Relaxed structures: GaAs0.5Sb0.5/AlAs0.9375Sb0.0625 on InP(001)

Each layer is strained to the substrate's lattice, and an alloy is one quasirandom cell.

A superlattice of the two layers (Al24As37Ga24Sb11), relaxed in r2SCAN:
96
Lattice="8.3226 0 0 0 8.3226 0 0 0 34.1418" pbc="T T T"
Ga 8.249 4.149 0.747
Ga 8.315 0.01 0.806
Ga 4.246 4.165 0.762
Ga 4.168 8.32 0.818
As 2.068 0.012 2.201
As 6.252 0.005 2.196
Sb 2.075 4.159 2.249
As 6.258 4.152 2.197
Ga 6.248 2.071 3.606
Ga 6.306 6.245 3.557
Ga 2.078 1.97 3.712
Ga 1.995 6.365 3.668
As 8.292 2.047 5.045
As 8.279 6.28 5.049
As 4.196 2.033 5.052
Sb 4.185 6.269 5.114
Ga 8.316 4.16 6.381
Ga 8.228 0.009 6.487
Ga 4.163 4.027 6.496
Ga 4.273 0.116 6.606
Sb 2.054 0.038 8.036
As 6.286 0.047 8.018
Sb 2.043 4.118 8.026
Sb 6.275 4.13 8.024
Ga 6.245 6.362 9.441
Ga 6.347 1.975 9.558
Ga 2.084 6.238 9.558
Ga 1.961 2.078 9.675
Sb 4.192 2.048 11.093
As 8.276 2.037 11.094
Sb 4.204 6.28 11.091
Sb 8.286 6.27 11.079
Ga 8.207 4.049 12.509
Ga 8.316 0.097 12.626
Ga 4.295 4.16 12.623
Ga 4.161 0.008 12.736
Sb 2.051 4.138 14.004
As 2.04 0.045 14.067
As 6.278 0.032 14.065
As 6.291 4.127 14.062
Ga 6.354 6.247 15.398
Ga 1.956 6.33 15.45
Ga 6.254 2.073 15.506
Ga 2.073 2.016 15.562
As 4.176 2.064 16.92
As 8.311 2.068 16.935
Sb 4.168 6.252 16.863
As 8.305 6.258 16.925
Al 8.304 0.006 18.319
Al 8.322 4.157 18.293
Al 4.179 0.083 18.379
Al 4.16 4.071 18.351
As 2.068 0.01 19.701
As 6.254 0.011 19.735
As 2.068 4.149 19.697
As 6.253 4.151 19.699
Al 2.07 2.08 21.081
Al 6.251 2.088 21.092
Al 2.082 6.241 21.07
Al 6.24 6.236 21.081
As 0.002 2.083 22.443
As 4.158 2.083 22.456
As 0.002 6.239 22.452
As 4.159 6.239 22.458
Al 0 0.018 23.808
Al 4.161 0.001 23.836
Al 0.001 4.143 23.812
Al 4.159 4.16 23.839
As 2.062 0.018 25.196
As 6.26 0.018 25.196
As 2.062 4.143 25.196
As 6.26 4.143 25.196
Al 1.98 6.24 26.53
Al 6.342 6.241 26.534
Al 2.072 2.082 26.609
Al 6.251 2.081 26.612
As 0.003 2.083 28.001
As 4.159 2.083 27.994
As 0.003 6.24 28.008
Sb 4.158 6.239 28
Al 0.008 0.009 29.387
Al 0.001 4.152 29.398
Al 4.154 0.099 29.464
Al 4.161 4.062 29.476
As 2.064 0.018 30.815
As 6.26 0.017 30.778
As 2.063 4.143 30.818
As 6.26 4.143 30.813
Al 2.065 2.08 32.204
Al 6.257 2.061 32.175
Al 2.08 6.242 32.178
Al 6.245 6.261 32.15
As 4.176 2.068 33.543
As 8.308 2.065 33.549
As 4.178 6.255 33.535
As 8.309 6.255 33.538
